Relaxed structures from a DFT study of one added water molecule (whole or as two hydroxyls) in amorphous In-Ga oxide (In:Ga = 1:1)

They can include metastable forms and reference structures, such as a clean host or a free molecule. Learned potentials proposed many of the starting structures, and made any amorphous part.

A periodic cell (Ga36H2In36O109), relaxed in r2SCAN:
183
Lattice="13.3057 0 0 0 13.3057 0 0 0 13.3057" pbc="T T T"
In 10.95 12.99 0.032
In 8.788 6.193 0.085
O 13.174 8.797 0.058
O 11.487 10.918 0.128
In 0.564 1.65 0.529
O 2.185 5.741 0.476
O 5.297 2.728 0.565
O 8.069 4.173 0.738
O 6.662 6.233 0.741
In 6.033 8.314 0.722
Ga 11.823 4.105 0.852
O 6.009 10.416 0.891
Ga 9.196 2.778 1.113
In 3.085 7.387 1.097
Ga 2.285 11.023 1.234
Ga 7.869 0.049 1.312
Ga 3.623 2.835 1.423
O 12.648 5.656 1.365
O 9.418 12.463 1.439
O 12.1 0.626 1.499
O 2.397 9.234 1.749
O 9.291 9.571 1.802
In 12.439 9.822 1.799
O 0.594 11.33 1.906
O 8.06 1.708 2.045
O 0.025 3.178 1.955
O 10.582 3.513 2.048
In 1.181 4.96 2.103
O 1.298 0.684 2.29
O 9.109 6.3 2.331
O 4.742 7.662 2.32
H 1.678 9.088 2.446
O 3.488 11.845 2.399
O 6.436 13.023 2.376
O 4.057 1.407 2.514
O 11.528 7.986 2.479
In 7.142 5.319 2.613
Ga 13.023 12.761 2.559
O 2.93 3.966 2.662
Ga 9.708 7.988 2.678
Ga 9.652 11.163 2.693
In 6.087 1.848 2.808
In 5.517 11.218 2.849
Ga 2.871 0.153 3.129
O 5.634 3.925 3.085
O 11.435 11.299 3.217
O 0.399 8.967 3.336
O 1.122 6.464 3.545
In 13.067 2.07 3.708
O 6.184 9.377 3.734
O 8.299 3.941 3.761
In 10.204 4.687 3.821
Ga 12.697 7.263 3.762
O 8.317 11.317 3.949
Ga 4.114 4.356 4.027
Ga 5.135 7.735 4.138
O 12.001 5.542 4.22
H 0.635 9.372 4.181
O 12.757 0.068 4.276
O 6.642 6.628 4.278
O 9.186 8.487 4.396
O 3.826 6.121 4.504
Ga 7.722 9.668 4.669
O 6.795 1.564 4.766
O 2.508 0.292 4.889
O 11.451 2.93 4.855
O 1.007 3.214 4.907
O 5.756 12.101 4.869
In 7.671 13.023 5.017
Ga 2.161 6.627 5.067
Ga 11.546 12.025 5.069
Ga 7.643 3.105 5.252
O 10.1 13.271 5.334
O 12.088 8.003 5.422
O 4.009 3.242 5.479
O 9.153 5.665 5.663
O 1.617 8.34 5.683
In 12.93 4.483 5.835
Ga 7.343 6.001 5.839
O 4.509 8.336 5.818
Ga 10.453 8.737 5.768
O 10.488 10.561 5.784
Ga 10.561 1.659 5.868
O 2.994 11.073 5.944
In 2.378 2.073 6.088
O 6.61 4.32 6.164
O 8.996 2.547 6.33
Ga 3.021 9.33 6.302
O 1.161 5.864 6.415
O 12.802 11.668 6.386
O 7.81 9.843 6.463
In 4.58 12.314 6.484
In 1.416 12.47 6.487
O 0.7 1.136 6.995
In 0.073 7.72 7.076
O 7.908 12.914 7.101
O 11.7 5.68 7.198
In 4.855 3.965 7.261
Ga 9.909 6.033 7.274
O 9.71 7.901 7.322
In 9.284 11.369 7.251
O 3.183 0.252 7.374
O 6.915 6.902 7.419
O 11.203 1.995 7.606
O 3.824 5.729 7.664
In 4.736 7.527 7.888
O 0.17 3.88 7.961
Ga 7.727 8.738 7.971
Ga 12.98 2.077 8.136
O 3.05 3.037 8.082
O 2.982 8.825 8.111
O 12.255 9.124 8.209
Ga 12.55 11.018 8.222
O 1.147 11.108 8.216
O 5.575 11.958 8.324
In 9.414 2.807 8.373
In 2.073 4.938 8.539
O 5.907 9.11 8.457
O 9.117 4.918 8.584
O 10.895 11.833 8.556
Ga 6.934 0.001 8.651
O 5.459 1.273 8.746
Ga 12.343 5.384 8.913
O 0.55 6.514 8.93
O 8.895 10.06 8.877
O 6.002 4.223 9.04
O 7.861 1.746 9.138
In 3.396 1.211 9.204
In 10.468 8.506 9.332
Ga 2.07 9.96 9.276
In 7.297 5.82 9.421
Ga 5.279 10.537 9.415
O 8.22 7.767 9.664
O 13.04 1.383 9.819
Ga 6.268 2.588 9.752
O 11.011 6.516 9.757
O 3.545 10.727 10.115
O 7.783 12.693 10.191
O 12.128 4.151 10.277
O 2.869 6.6 10.287
In 9.696 11.531 10.331
O 5.744 7.037 10.365
O 13.003 11.579 10.353
O 9.878 2.795 10.479
Ga 1.203 7.257 10.569
O 1.048 9.062 10.551
O 2.277 13.302 10.56
O 1.787 4.015 10.671
Ga 0.427 13.196 10.681
In 10.096 4.91 10.845
O 4.182 2.216 10.941
Ga 6.969 8.383 10.924
O 6.192 10.056 10.935
O 10.85 9.686 11.016
O 10.444 0.009 11.268
In 8.568 1.133 11.302
In 11.608 1.934 11.286
O 8.044 5.332 11.425
Ga 4.279 6.603 11.429
O 6.837 2.521 11.523
Ga 0.21 4.462 11.486
Ga 3.192 11.942 11.49
O 0.124 6.287 11.708
Ga 3.187 3.552 11.772
In 12.852 10.148 11.808
O 4.533 4.836 12.003
O 4.831 12.573 12.003
O 8.711 11.183 12.199
O 13.018 0.497 12.301
In 5.363 1.203 12.44
In 6.657 11.436 12.418
O 7.671 8.332 12.626
O 12.773 3.241 12.69
In 6.445 4.321 12.742
O 4.34 7.842 12.78
O 2.085 11.324 12.768
O 7.225 0.187 12.892
O 10.689 5.071 12.859
In 9.656 9.587 12.951
O 9.889 1.742 13.05
In 12.155 6.997 13.241
O 10.235 7.661 13.169
O 2.473 2.636 13.285

A periodic cell (Ga36H2In36O109), relaxed in HSE06:
183
Lattice="13.3057 0 0 0 13.3057 0 0 0 13.3057" pbc="T T T"
O 2.453 2.663 0.005
In 10.938 12.98 0.047
In 8.777 6.188 0.081
O 13.139 8.809 0.051
O 11.466 10.913 0.135
In 0.558 1.67 0.535
O 5.283 2.703 0.54
O 2.179 5.793 0.494
O 8.056 4.173 0.725
O 6.66 6.227 0.75
In 6.035 8.305 0.714
Ga 11.804 4.117 0.839
O 6.014 10.403 0.905
Ga 9.18 2.78 1.101
In 3.097 7.419 1.1
Ga 7.854 0.058 1.297
O 12.645 5.655 1.339
Ga 2.289 11.041 1.253
Ga 3.63 2.829 1.427
O 9.398 12.466 1.437
O 12.107 0.615 1.472
O 2.382 9.245 1.746
O 9.281 9.573 1.802
In 12.433 9.829 1.801
O 0.588 11.331 1.913
O 8.033 1.716 2.021
O 0.021 3.185 1.964
O 10.564 3.523 2.028
In 1.18 4.97 2.078
O 1.305 0.683 2.271
O 9.091 6.31 2.324
O 4.745 7.701 2.318
H 1.665 9.094 2.432
O 3.488 11.849 2.432
O 6.425 13.022 2.358
O 4.057 1.422 2.545
O 11.516 7.997 2.479
Ga 13.039 12.78 2.546
O 2.927 3.977 2.647
In 7.138 5.314 2.611
Ga 9.698 7.991 2.676
Ga 9.642 11.165 2.688
In 6.085 1.838 2.824
In 5.521 11.227 2.856
Ga 2.866 0.164 3.141
O 5.628 3.918 3.076
O 11.418 11.294 3.219
O 0.389 8.957 3.324
O 1.089 6.449 3.536
In 13.067 2.088 3.715
O 8.296 3.953 3.766
In 10.199 4.672 3.816
Ga 12.676 7.257 3.756
O 6.178 9.404 3.766
Ga 4.106 4.364 4.013
O 8.327 11.326 3.964
Ga 5.139 7.748 4.132
O 12.729 0.096 4.244
O 11.972 5.543 4.223
H 0.626 9.357 4.166
O 6.626 6.621 4.275
O 9.187 8.5 4.394
O 3.805 6.132 4.486
Ga 7.728 9.679 4.679
O 6.836 1.56 4.756
O 11.443 2.934 4.836
O 2.455 0.313 4.888
O 0.982 3.198 4.947
O 5.765 12.126 4.879
Ga 2.139 6.64 5.04
In 7.684 13.02 5.038
Ga 11.542 12.035 5.055
Ga 7.654 3.111 5.259
O 10.107 13.282 5.336
O 12.08 7.991 5.422
O 3.984 3.277 5.485
O 9.136 5.66 5.674
O 1.615 8.357 5.667
In 12.925 4.499 5.832
Ga 7.333 5.997 5.835
O 4.492 8.34 5.808
Ga 10.451 8.735 5.77
O 10.506 10.559 5.81
Ga 10.565 1.669 5.86
O 3.012 11.088 5.974
In 2.386 2.076 6.097
O 6.594 4.317 6.149
O 9.007 2.557 6.336
Ga 3.01 9.34 6.296
O 1.126 5.898 6.386
O 12.822 11.693 6.356
O 7.823 9.825 6.474
In 4.614 12.29 6.509
In 1.441 12.484 6.505
O 0.757 1.132 7.058
In 0.082 7.723 7.055
O 7.925 12.88 7.105
O 11.677 5.623 7.202
In 4.842 4.006 7.25
Ga 9.899 6.021 7.281
O 9.72 7.888 7.323
In 9.294 11.343 7.269
O 3.242 0.268 7.36
O 6.898 6.895 7.414
O 11.229 2.016 7.587
O 3.806 5.742 7.695
In 4.726 7.539 7.848
O 0.203 3.888 7.968
Ga 7.722 8.726 7.983
Ga 12.998 2.09 8.147
O 3.084 3.042 8.098
O 2.98 8.84 8.102
O 12.264 9.111 8.183
Ga 12.547 11.002 8.158
O 1.132 11.105 8.208
O 5.608 11.926 8.328
In 9.45 2.811 8.373
O 5.899 9.089 8.471
In 2.081 4.922 8.59
O 9.107 4.907 8.591
O 10.91 11.8 8.564
Ga 6.965 13.283 8.661
O 5.492 1.218 8.834
Ga 12.348 5.393 8.907
O 0.557 6.51 8.922
O 8.912 10.04 8.883
O 6.018 4.21 9.015
O 7.897 1.747 9.107
In 3.423 1.211 9.201
In 10.479 8.503 9.32
Ga 2.059 9.965 9.277
In 7.29 5.817 9.426
Ga 5.272 10.519 9.425
Ga 6.329 2.586 9.718
O 10.998 6.514 9.74
O 8.203 7.758 9.658
O 13.023 1.377 9.821
O 3.539 10.728 10.109
O 7.857 12.703 10.172
O 12.125 4.166 10.266
O 2.858 6.588 10.315
In 9.715 11.516 10.343
O 5.753 7.015 10.394
O 13.046 11.582 10.398
O 9.903 2.78 10.479
O 1.043 9.056 10.544
O 2.293 13.295 10.534
Ga 1.196 7.255 10.567
O 1.78 4.025 10.694
Ga 0.447 13.208 10.691
In 10.096 4.903 10.838
Ga 6.964 8.372 10.928
O 6.191 10.049 10.941
O 4.144 2.195 10.968
O 10.852 9.673 11.009
In 8.587 1.124 11.301
In 11.615 1.914 11.298
O 10.456 13.294 11.298
O 8.049 5.32 11.419
Ga 4.278 6.591 11.44
O 6.846 2.513 11.501
Ga 0.192 4.469 11.485
Ga 3.206 11.951 11.486
O 0.106 6.294 11.703
Ga 3.181 3.541 11.788
In 12.832 10.144 11.803
O 4.532 4.825 12.013
O 4.852 12.566 11.989
O 8.693 11.139 12.181
O 13.046 0.535 12.298
In 5.378 1.197 12.403
In 6.651 11.412 12.439
O 7.662 8.317 12.628
O 12.754 3.254 12.69
In 6.44 4.305 12.736
O 10.669 5.075 12.846
O 4.348 7.835 12.785
O 2.136 11.356 12.795
O 7.227 0.169 12.872
O 9.868 1.734 13.048
In 9.655 9.578 12.959
In 12.145 7.006 13.237
O 10.224 7.656 13.171

A periodic cell (Ga36H2In36O109), relaxed in r2SCAN:
183
Lattice="13.3057 0 0 0 13.3057 0 0 0 13.3057" pbc="T T T"
O 2.452 2.647 0
In 11.032 12.933 0.02
In 8.745 6.223 0.081
O 11.576 10.867 0.097
O 10.23 7.701 0.298
O 2.227 5.87 0.45
O 5.285 2.699 0.544
In 0.55 1.634 0.562
O 8.071 4.186 0.718
In 5.992 8.303 0.722
O 6.633 6.243 0.801
Ga 11.852 4.112 0.875
O 6.007 10.408 0.86
Ga 9.194 2.77 1.063
In 2.902 7.649 1.057
Ga 2.288 11.041 1.219
Ga 7.904 0.02 1.304
Ga 3.619 2.814 1.438
O 12.607 5.711 1.366
O 9.465 12.451 1.404
O 12.08 0.665 1.512
O 1.915 9.3 1.685
In 12.999 9.657 1.727
O 0.555 11.538 1.693
O 9.288 9.621 1.823
O 0.039 3.247 1.939
O 8.056 1.704 1.993
O 10.564 3.517 2.003
In 1.209 5.05 2.012
O 4.586 7.882 2.306
O 1.29 0.785 2.359
O 9.187 6.265 2.379
O 3.491 11.838 2.397
O 6.486 12.997 2.392
O 4.072 1.389 2.523
Ga 9.873 7.99 2.488
O 2.887 3.966 2.646
In 7.161 5.293 2.618
O 11.746 8.169 2.605
Ga 12.863 12.721 2.616
Ga 9.742 11.177 2.694
In 6.103 1.83 2.81
In 5.534 11.197 2.831
O 5.61 3.909 3.05
Ga 2.853 0.148 3.131
O 11.474 11.419 3.26
O 1.066 6.683 3.411
In 13.175 2.073 3.686
O 8.27 3.879 3.748
O 6.252 9.359 3.688
In 10.161 4.642 3.792
Ga 12.59 7.067 3.803
Ga 4.092 4.353 3.998
O 0.28 9.904 3.954
O 8.398 11.306 3.958
Ga 5.127 7.769 4.078
O 11.978 5.421 4.234
O 6.593 6.603 4.246
O 12.79 0.106 4.328
O 9.29 8.444 4.282
O 3.776 6.129 4.423
H 1.02 9.385 4.352
H 12.849 9.649 4.536
Ga 7.823 9.61 4.577
O 6.81 1.531 4.771
O 11.494 2.892 4.819
O 2.534 0.28 4.902
O 1.052 3.22 4.941
O 5.772 12.066 4.852
Ga 2.122 6.665 4.955
In 7.684 12.983 5.002
Ga 11.57 12.06 5.111
Ga 7.654 3.068 5.27
O 12.14 7.999 5.401
O 10.109 13.259 5.386
O 4.021 3.246 5.46
O 9.124 5.637 5.631
O 1.665 8.4 5.565
Ga 10.448 8.687 5.724
Ga 7.317 5.988 5.804
O 4.544 8.322 5.786
O 10.571 10.509 5.785
Ga 10.613 1.651 5.855
In 12.931 4.408 5.882
O 3.031 11.075 5.953
In 2.416 2.059 6.105
O 6.618 4.297 6.157
O 9.043 2.55 6.319
O 1.061 5.95 6.271
Ga 3.076 9.331 6.266
O 7.89 9.744 6.39
O 12.789 11.753 6.47
In 4.617 12.312 6.475
In 1.439 12.463 6.484
O 0.767 1.134 7.057
In 0.164 7.769 7.063
O 7.914 12.851 7.088
In 4.863 3.954 7.245
O 11.65 5.534 7.204
Ga 9.885 5.968 7.248
In 9.31 11.318 7.21
O 9.754 7.838 7.289
O 3.231 0.244 7.37
O 6.904 6.871 7.396
O 11.264 2.024 7.59
O 3.804 5.705 7.644
In 4.733 7.496 7.846
Ga 7.716 8.705 7.938
O 0.263 3.886 7.981
O 2.935 8.743 8.049
O 3.103 3.017 8.102
Ga 13.029 2.087 8.168
O 12.295 9.119 8.199
O 1.181 11.069 8.19
Ga 12.572 11.032 8.258
O 5.604 11.924 8.314
In 9.456 2.779 8.363
O 5.897 9.087 8.403
O 9.102 4.891 8.594
O 10.872 11.78 8.573
Ga 6.959 13.264 8.644
In 2.137 4.898 8.653
O 5.49 1.228 8.771
O 8.888 10.012 8.839
Ga 12.361 5.389 8.903
O 0.579 6.503 8.888
O 6.005 4.19 9.032
O 7.898 1.704 9.108
In 3.426 1.184 9.208
Ga 2.104 9.922 9.238
In 10.479 8.482 9.276
In 7.274 5.798 9.417
Ga 5.32 10.504 9.404
O 8.213 7.727 9.634
Ga 6.321 2.557 9.727
O 13.043 1.382 9.848
O 11.037 6.512 9.773
O 3.58 10.674 10.077
O 12.119 4.118 10.231
O 7.79 12.658 10.195
O 2.863 6.537 10.294
In 9.675 11.482 10.322
O 12.999 11.581 10.3
O 5.735 7.015 10.386
O 9.877 2.771 10.468
O 1.071 9.041 10.512
O 2.289 13.258 10.526
Ga 1.202 7.236 10.552
O 1.799 3.945 10.679
Ga 0.446 13.187 10.684
In 10.076 4.884 10.801
Ga 6.999 8.332 10.936
O 6.235 10.008 10.917
O 4.176 2.176 10.962
O 10.839 9.589 11.018
In 8.581 1.092 11.302
In 11.587 1.897 11.306
O 10.453 13.266 11.274
Ga 0.199 4.389 11.443
O 8.034 5.322 11.427
Ga 3.227 11.905 11.446
O 6.856 2.493 11.508
Ga 4.262 6.594 11.466
O 0.133 6.213 11.649
In 12.841 10.126 11.736
Ga 3.203 3.514 11.796
O 4.872 12.546 11.93
O 4.535 4.817 12.002
O 8.72 11.11 12.177
O 13.034 0.471 12.312
In 5.384 1.169 12.425
In 6.677 11.407 12.395
O 7.708 8.243 12.633
O 12.74 3.231 12.688
In 6.435 4.289 12.737
O 2.142 11.302 12.729
O 10.693 5.159 12.802
O 4.306 7.878 12.769
O 7.242 0.152 12.888
O 9.902 1.745 13.009
In 9.756 9.615 13.016
In 12.085 6.915 13.103
O 13.159 8.662 13.169

A periodic cell (Ga36H2In36O109), relaxed in HSE06:
183
Lattice="13.3057 0 0 0 13.3057 0 0 0 13.3057" pbc="T T T"
O 2.436 2.655 0.023
In 11.026 12.935 0.021
In 8.728 6.229 0.072
O 11.569 10.89 0.059
O 10.213 7.704 0.278
O 5.269 2.676 0.522
O 2.222 5.893 0.473
In 0.545 1.637 0.568
O 8.06 4.194 0.702
In 5.992 8.293 0.711
O 6.635 6.242 0.819
Ga 11.845 4.109 0.867
O 6.012 10.392 0.875
Ga 9.178 2.778 1.05
In 2.93 7.648 1.065
Ga 2.288 11.056 1.231
Ga 7.895 0.031 1.285
O 12.612 5.699 1.341
Ga 3.622 2.804 1.444
O 9.453 12.457 1.397
O 12.085 0.646 1.491
O 1.928 9.299 1.644
In 13.044 9.617 1.725
O 0.545 11.509 1.724
O 9.316 9.634 1.819
O 0.034 3.244 1.944
O 8.03 1.715 1.965
O 10.548 3.53 1.984
In 1.206 5.048 2.002
O 1.286 0.778 2.349
O 4.599 7.895 2.308
O 9.182 6.28 2.377
O 3.487 11.84 2.422
O 6.468 13 2.354
Ga 9.876 8 2.485
O 4.068 1.398 2.552
O 2.887 3.971 2.637
In 7.15 5.293 2.619
O 11.752 8.16 2.592
Ga 12.848 12.713 2.615
Ga 9.739 11.194 2.695
In 6.099 1.816 2.821
In 5.538 11.213 2.836
O 5.607 3.898 3.048
Ga 2.843 0.154 3.143
O 11.457 11.441 3.281
O 1.047 6.676 3.404
In 13.187 2.074 3.69
O 8.27 3.902 3.748
O 6.241 9.39 3.72
In 10.154 4.657 3.768
Ga 12.579 7.065 3.81
Ga 4.086 4.355 3.991
O 0.273 9.867 3.954
O 8.399 11.321 3.963
Ga 5.134 7.784 4.077
O 11.953 5.429 4.238
O 6.582 6.602 4.245
O 12.77 0.127 4.311
O 9.292 8.469 4.276
O 3.758 6.129 4.419
H 0.994 9.357 4.392
H 12.823 9.639 4.514
Ga 7.825 9.628 4.585
O 6.859 1.531 4.753
O 11.501 2.899 4.802
O 2.485 0.295 4.905
Ga 2.106 6.672 4.941
O 5.784 12.103 4.856
O 1.034 3.199 4.972
In 7.706 12.986 5.029
Ga 11.565 12.082 5.122
Ga 7.667 3.08 5.269
O 12.122 8.002 5.397
O 10.11 13.283 5.389
O 4.001 3.271 5.47
O 9.112 5.642 5.639
O 1.66 8.406 5.572
Ga 10.435 8.697 5.728
Ga 10.618 1.674 5.843
Ga 7.31 5.986 5.802
O 4.523 8.324 5.777
O 10.576 10.519 5.808
In 12.921 4.409 5.876
O 3.046 11.086 5.975
In 2.425 2.059 6.114
O 6.603 4.296 6.138
O 1.015 5.973 6.234
O 9.054 2.57 6.321
Ga 3.065 9.341 6.271
O 7.905 9.727 6.399
O 12.799 11.788 6.472
In 4.645 12.289 6.492
In 1.459 12.474 6.507
In 0.148 7.766 7.048
O 0.824 1.131 7.124
O 7.928 12.82 7.096
In 4.852 3.99 7.236
O 11.636 5.492 7.207
In 9.317 11.295 7.237
Ga 9.881 5.961 7.251
O 9.767 7.829 7.29
O 3.286 0.26 7.355
O 6.889 6.866 7.391
O 11.284 2.045 7.573
O 3.791 5.716 7.675
In 4.731 7.504 7.811
Ga 7.711 8.696 7.949
O 0.286 3.893 7.984
O 3.133 3.024 8.118
O 2.956 8.762 8.051
Ga 13.041 2.099 8.176
O 12.302 9.113 8.187
Ga 12.577 11.028 8.242
O 1.181 11.053 8.175
O 5.628 11.897 8.315
In 9.484 2.785 8.36
O 5.894 9.071 8.415
O 9.095 4.885 8.595
O 10.877 11.751 8.59
In 2.146 4.883 8.698
Ga 6.98 13.244 8.652
O 5.517 1.182 8.849
O 8.897 9.992 8.846
Ga 12.365 5.392 8.896
O 0.583 6.501 8.879
O 6.024 4.178 9.005
O 7.927 1.706 9.078
In 3.447 1.186 9.202
Ga 2.103 9.923 9.243
In 10.487 8.479 9.266
In 7.269 5.794 9.421
Ga 5.312 10.489 9.412
O 8.194 7.718 9.628
Ga 6.371 2.555 9.697
O 13.022 1.381 9.848
O 11.024 6.509 9.751
O 3.575 10.682 10.08
O 12.12 4.133 10.226
O 7.847 12.668 10.18
O 2.847 6.522 10.319
In 9.682 11.471 10.334
O 13.035 11.583 10.304
O 5.736 6.994 10.4
O 9.896 2.767 10.463
Ga 1.192 7.234 10.548
O 1.071 9.037 10.51
O 2.297 13.256 10.498
O 1.793 3.952 10.706
Ga 0.456 13.2 10.684
In 10.077 4.884 10.796
Ga 6.988 8.321 10.936
O 6.228 10.001 10.922
O 4.141 2.15 10.987
O 10.842 9.584 11.003
In 8.595 1.088 11.296
In 11.589 1.888 11.312
O 10.455 13.259 11.292
Ga 0.185 4.398 11.447
O 8.036 5.311 11.419
Ga 3.236 11.922 11.445
O 6.861 2.486 11.488
Ga 4.262 6.577 11.47
O 0.116 6.221 11.647
In 12.821 10.128 11.718
Ga 3.197 3.496 11.814
O 4.888 12.538 11.93
O 4.535 4.801 12.011
O 8.698 11.059 12.158
O 13.049 0.498 12.305
In 5.398 1.161 12.395
In 6.669 11.382 12.416
O 7.682 8.216 12.632
O 12.726 3.237 12.687
In 6.432 4.269 12.731
O 10.681 5.172 12.789
O 4.313 7.858 12.774
O 2.172 11.357 12.755
O 7.249 0.135 12.864
O 9.887 1.75 13.001
In 9.785 9.628 13.022
In 12.067 6.913 13.104
O 13.112 8.672 13.156
